Relaxed structures from a DFT study of P on Si's site next to a vacancy of Si in SiC (P63mc); 4H polytype, on the hexagonal site of Si and the quasi-cubic site of Si

They can include metastable forms, forms that only their symmetry keeps from distorting, and reference structures, such as a clean host or a free molecule. Many lattices were held, and may come from another functional. Learned potentials proposed many of the starting structures, and made any amorphous part.

A supercell with the defect (80 C, 1 P and 78 Si atoms, net moment 3 μB), relaxed in HSE06:
159
Lattice="-6.1558 10.6622 0 7.6948 -2.6655 -10.0772 -12.3116 -5.3311 0" pbc="T T T"
Si 0 -5.342 -10.067
Si -1.536 -2.665 -10.075
Si 1.548 -2.659 -10.068
Si 4.606 -2.661 -10.066
Si -3.075 0.002 -10.073
Si -4.627 2.67 -10.066
Si -1.53 2.679 -10.063
Si 1.538 2.666 -10.072
P -3.08 5.331 -10.053
Si -0.01 5.314 -10.067
Si 3.068 5.33 -10.075
Si 1.536 7.991 -10.073
C -3.171 5.384 -8.302
C -6.157 -5.332 -8.188
C -3.077 -5.328 -8.188
C -7.693 -2.665 -8.188
C -4.618 -2.67 -8.188
C -1.536 -2.665 -8.187
C 1.541 -2.661 -8.186
C 4.617 -2.661 -8.186
C -9.225 -0.001 -8.185
C -6.153 0.001 -8.188
C -3.086 -0.009 -8.185
C 0.005 -0.005 -8.187
C 3.08 0.002 -8.187
C -1.543 2.504 -8.239
C -10.769 2.678 -8.185
C -7.698 2.665 -8.186
C -4.621 2.662 -8.187
C 1.544 2.664 -8.184
C -6.162 5.327 -8.184
C 0.144 5.417 -8.242
Si -4.616 -6.215 -7.559
Si -6.157 -3.557 -7.562
Si -3.077 -3.553 -7.561
Si 0.002 -3.556 -7.56
Si -7.691 -0.888 -7.56
Si -4.619 -0.893 -7.561
Si -1.539 -0.885 -7.559
Si 1.542 -0.888 -7.557
Si 4.615 -0.887 -7.556
Si -9.238 1.775 -7.558
Si -6.159 1.777 -7.557
Si -3.082 1.78 -7.552
Si 3.079 1.778 -7.557
Si -7.7 4.442 -7.557
Si -4.596 4.439 -7.575
Si -3.062 7.089 -7.573
Si -0.007 7.111 -7.552
Si 0.003 1.79 -7.548
Si 1.536 4.433 -7.549
C -7.696 -6.221 -5.66
C -9.233 -3.555 -5.66
C -6.158 -3.556 -5.664
C -3.078 -3.554 -5.665
C -10.766 -0.891 -5.659
C -7.693 -0.889 -5.662
C -4.619 -0.891 -5.663
C -1.54 -0.889 -5.662
C 1.541 -0.89 -5.663
C -12.311 1.782 -5.662
C -9.235 1.777 -5.662
C -6.156 1.778 -5.662
C -3.083 1.77 -5.659
C 0.005 1.772 -5.659
C -10.773 4.445 -5.662
C -7.698 4.443 -5.661
C -4.613 4.446 -5.678
C -6.159 7.109 -5.663
C -3.079 7.101 -5.679
C -1.538 4.439 -5.474
Si -4.618 -2.666 -5.053
Si -6.156 -5.331 -5.04
Si -7.695 -2.665 -5.042
Si -1.54 -2.663 -5.042
Si -12.301 0.005 -5.049
Si -9.232 0 -5.04
Si -6.155 0.001 -5.042
Si -3.079 -0.003 -5.041
Si 0.003 0 -5.042
Si 3.078 0 -5.039
Si -10.773 2.667 -5.043
Si -7.695 2.666 -5.041
Si -4.613 2.67 -5.045
Si -1.538 2.653 -5.048
Si 1.539 2.667 -5.037
Si -9.235 5.334 -5.04
Si -6.153 5.332 -5.047
Si -3.082 5.333 -5.048
Si -4.614 7.994 -5.048
Si -1.54 7.992 -5.045
C -4.62 -2.666 -3.162
C 0 -0.001 -3.152
C -13.852 2.665 -3.152
C -10.773 2.665 -3.153
C -7.695 2.665 -3.151
C -4.617 2.667 -3.152
C -6.157 5.33 -3.154
C -4.617 7.994 -3.155
C -9.234 -5.332 -3.149
C -10.77 -2.666 -3.147
C -7.693 -2.666 -3.148
C -12.304 0.003 -3.142
C -9.231 0 -3.149
C -6.155 -0.001 -3.147
C -3.08 -0.007 -3.143
C -1.539 2.653 -3.141
C -12.31 5.333 -3.144
C -9.238 5.334 -3.145
C -3.086 5.335 -3.142
C -7.7 7.997 -3.146
Si -10.773 -4.443 -2.52
Si -7.697 -4.444 -2.519
Si -12.312 -1.777 -2.523
Si -9.232 -1.775 -2.521
Si -6.151 -1.779 -2.538
Si -3.089 -1.783 -2.531
Si -13.849 0.887 -2.524
Si -10.769 0.89 -2.516
Si -7.694 0.889 -2.521
Si -4.616 0.892 -2.521
Si -1.537 0.882 -2.518
Si -15.391 3.552 -2.521
Si -12.311 3.553 -2.523
Si -9.235 3.552 -2.524
Si -6.155 3.556 -2.521
Si -3.075 3.555 -2.523
Si -10.774 6.231 -2.53
Si -7.693 6.218 -2.521
Si -4.62 6.221 -2.517
Si -6.154 8.887 -2.526
C -10.774 -4.443 -0.623
C -12.308 -1.781 -0.623
C -9.218 -1.776 -0.624
C -6.106 -1.804 -0.623
C -13.847 0.893 -0.624
C -10.768 0.89 -0.62
C -7.688 0.882 -0.624
C -4.615 0.892 -0.623
C -1.546 0.872 -0.621
C -15.394 3.553 -0.624
C -12.303 3.567 -0.625
C -9.24 3.561 -0.636
C -6.155 3.556 -0.623
C -3.075 3.555 -0.624
C -13.852 6.219 -0.622
C -7.695 6.219 -0.627
C -4.62 6.221 -0.62
C -10.775 6.288 -0.605
C -9.295 8.853 -0.605
C -6.168 8.887 -0.637
Si -10.769 -2.667 -0.001
Si -12.311 -0.002 -0.002
Si -13.851 2.669 -0.001
Si -7.696 2.67 0.001
Si -4.616 2.671 0.001
Si -1.541 2.66 -0.002
Si -15.396 5.327 0.001
Si -3.078 5.334 -0.002

A supercell with the defect (80 C, 1 P and 78 Si atoms, net moment 1 μB), relaxed in HSE06:
159
Lattice="-6.1558 10.6622 0 7.6948 -2.6655 -10.0772 -12.3116 -5.3311 0" pbc="T T T"
Si 0.001 -5.34 -10.067
Si -1.537 -2.665 -10.075
Si 1.546 -2.662 -10.069
Si 4.605 -2.663 -10.066
Si -3.077 0.002 -10.074
Si -4.627 2.671 -10.067
Si -1.536 2.682 -10.068
Si 1.537 2.666 -10.072
Si -0.015 5.316 -10.072
Si 3.068 5.33 -10.076
Si 1.536 7.992 -10.073
P -3.086 5.334 -10.033
C -3.153 5.372 -8.302
C -6.159 -5.333 -8.188
C -3.079 -5.327 -8.188
C -7.693 -2.665 -8.188
C -4.619 -2.67 -8.188
C -1.538 -2.664 -8.187
C 1.54 -2.66 -8.187
C 4.615 -2.663 -8.187
C -9.222 0 -8.186
C -6.153 0.002 -8.189
C -3.087 -0.011 -8.185
C 0.005 -0.006 -8.187
C 3.079 0.002 -8.187
C -1.543 2.485 -8.241
C -10.768 2.679 -8.185
C -7.698 2.666 -8.187
C -4.622 2.664 -8.188
C 1.544 2.663 -8.183
C -6.165 5.327 -8.185
C 0.161 5.425 -8.243
Si -4.617 -6.213 -7.558
Si -6.158 -3.557 -7.562
Si -3.077 -3.553 -7.561
Si 0.002 -3.557 -7.562
Si -7.689 -0.888 -7.559
Si -4.621 -0.894 -7.56
Si -1.54 -0.887 -7.559
Si 1.542 -0.892 -7.558
Si 4.613 -0.889 -7.557
Si -9.237 1.777 -7.558
Si -6.159 1.78 -7.558
Si -3.09 1.776 -7.551
Si 3.08 1.776 -7.557
Si -7.699 4.443 -7.558
Si -4.585 4.45 -7.587
Si -3.067 7.072 -7.586
Si -0.007 7.118 -7.551
Si 0.009 1.782 -7.546
Si 1.545 4.432 -7.546
C -7.696 -6.222 -5.661
C -9.233 -3.556 -5.66
C -6.158 -3.557 -5.665
C -3.079 -3.553 -5.665
C -10.763 -0.892 -5.657
C -7.692 -0.889 -5.662
C -4.62 -0.891 -5.664
C -1.54 -0.889 -5.661
C 1.541 -0.892 -5.663
C -12.31 1.782 -5.661
C -9.234 1.777 -5.662
C -6.156 1.779 -5.663
C -3.084 1.769 -5.658
C 0.007 1.769 -5.657
C -10.773 4.446 -5.661
C -7.698 4.444 -5.661
C -4.611 4.446 -5.683
C -6.159 7.109 -5.665
C -3.078 7.097 -5.684
C -1.529 4.434 -5.447
Si -4.619 -2.666 -5.052
Si -4.613 7.991 -5.051
Si -6.156 -5.331 -5.04
Si -10.771 -2.666 -5.035
Si -7.694 -2.665 -5.042
Si -1.54 -2.664 -5.041
Si -12.29 0.009 -5.041
Si -9.229 0.001 -5.039
Si -6.154 0.003 -5.042
Si -3.08 -0.004 -5.04
Si 0.004 -0.004 -5.041
Si 3.078 -0.001 -5.039
Si -1.536 2.641 -5.04
Si -10.772 2.668 -5.042
Si -7.695 2.667 -5.041
Si -4.614 2.672 -5.047
Si -9.235 5.334 -5.04
Si -6.152 5.331 -5.05
Si -3.087 5.335 -5.048
Si -1.543 7.99 -5.047
C -4.621 -2.665 -3.162
C 0 -0.002 -3.151
C -13.853 2.665 -3.153
C -10.774 2.666 -3.152
C -7.695 2.666 -3.15
C -4.618 2.668 -3.153
C -6.157 5.331 -3.154
C -4.617 7.993 -3.156
C -9.234 -5.332 -3.149
C -10.771 -2.667 -3.146
C -7.695 -2.666 -3.149
C -12.302 0.003 -3.139
C -9.231 0.001 -3.149
C -6.155 0.001 -3.149
C -3.081 -0.007 -3.143
C -1.539 2.651 -3.137
C -12.311 5.334 -3.144
C -9.24 5.335 -3.144
C -3.084 5.334 -3.143
C -7.702 7.997 -3.145
Si -10.773 -4.444 -2.519
Si -7.697 -4.443 -2.519
Si -12.311 -1.778 -2.521
Si -9.232 -1.775 -2.52
Si -6.153 -1.778 -2.537
Si -3.092 -1.783 -2.528
Si -13.849 0.888 -2.523
Si -10.767 0.891 -2.515
Si -7.694 0.89 -2.521
Si -4.617 0.892 -2.521
Si -1.538 0.879 -2.515
Si -15.391 3.552 -2.522
Si -12.312 3.553 -2.523
Si -9.236 3.554 -2.524
Si -6.156 3.556 -2.521
Si -3.076 3.554 -2.522
Si -10.777 6.233 -2.527
Si -7.694 6.219 -2.521
Si -4.62 6.221 -2.518
Si -6.154 8.885 -2.526
C -10.775 -4.443 -0.623
C -12.31 -1.781 -0.622
C -9.22 -1.775 -0.624
C -6.108 -1.803 -0.63
C -13.848 0.893 -0.624
C -10.769 0.89 -0.62
C -7.689 0.883 -0.625
C -4.617 0.892 -0.623
C -1.546 0.872 -0.62
C -15.394 3.554 -0.624
C -12.305 3.567 -0.626
C -9.241 3.561 -0.635
C -6.156 3.556 -0.623
C -3.076 3.555 -0.623
C -13.853 6.22 -0.622
C -7.696 6.219 -0.625
C -4.62 6.221 -0.62
C -10.779 6.29 -0.604
C -9.299 8.854 -0.604
C -6.169 8.887 -0.635
Si -10.769 -2.667 0
Si -12.312 -0.002 -0.002
Si -13.851 2.67 -0.002
Si -7.697 2.67 0.001
Si -4.617 2.67 0.001
Si -1.542 2.659 -0.001
Si -15.396 5.329 0.001
Si -3.078 5.333 -0.002
